Relaxed structures: Fm-3m Ag(111) on R-3 NiTiO3(0001)

3 cells of Ag(111) on 1 of NiTiO3(0001), with [11-2] along [2-1-10]; the film is strained by +0.4% and +0.4% in the plane and −0.1% along its normal. The learned potential PET-MAD placed the film on the substrate, for up to three pairs of terminations. DFT then relaxed up to 6 Å on each side of the interface, with the rest of the substrate held and the rest of the film rigid, and the same atoms of each slab alone.

The strained slab of Fm-3m Ag(111) alone (Ag15), relaxed in r2SCAN+rVV10:
15
Lattice="5.0184 0 0 2.5092 4.3461 0 0 0 22.4" pbc="T T F"
Ag 3.342 0.007 6.505
Ag 5.849 1.457 6.503
Ag 3.341 2.908 6.504
Ag 5.014 0.007 8.859
Ag 2.504 1.456 8.858
Ag 5.014 2.902 8.86
Ag 1.668 0.008 11.199
Ag 4.178 1.456 11.199
Ag 6.687 2.905 11.199
Ag 3.342 0.004 13.544
Ag 5.852 1.453 13.544
Ag 3.342 2.902 13.544
Ag 5.015 0.007 15.897
Ag 2.506 1.456 15.897
Ag 5.015 2.904 15.897
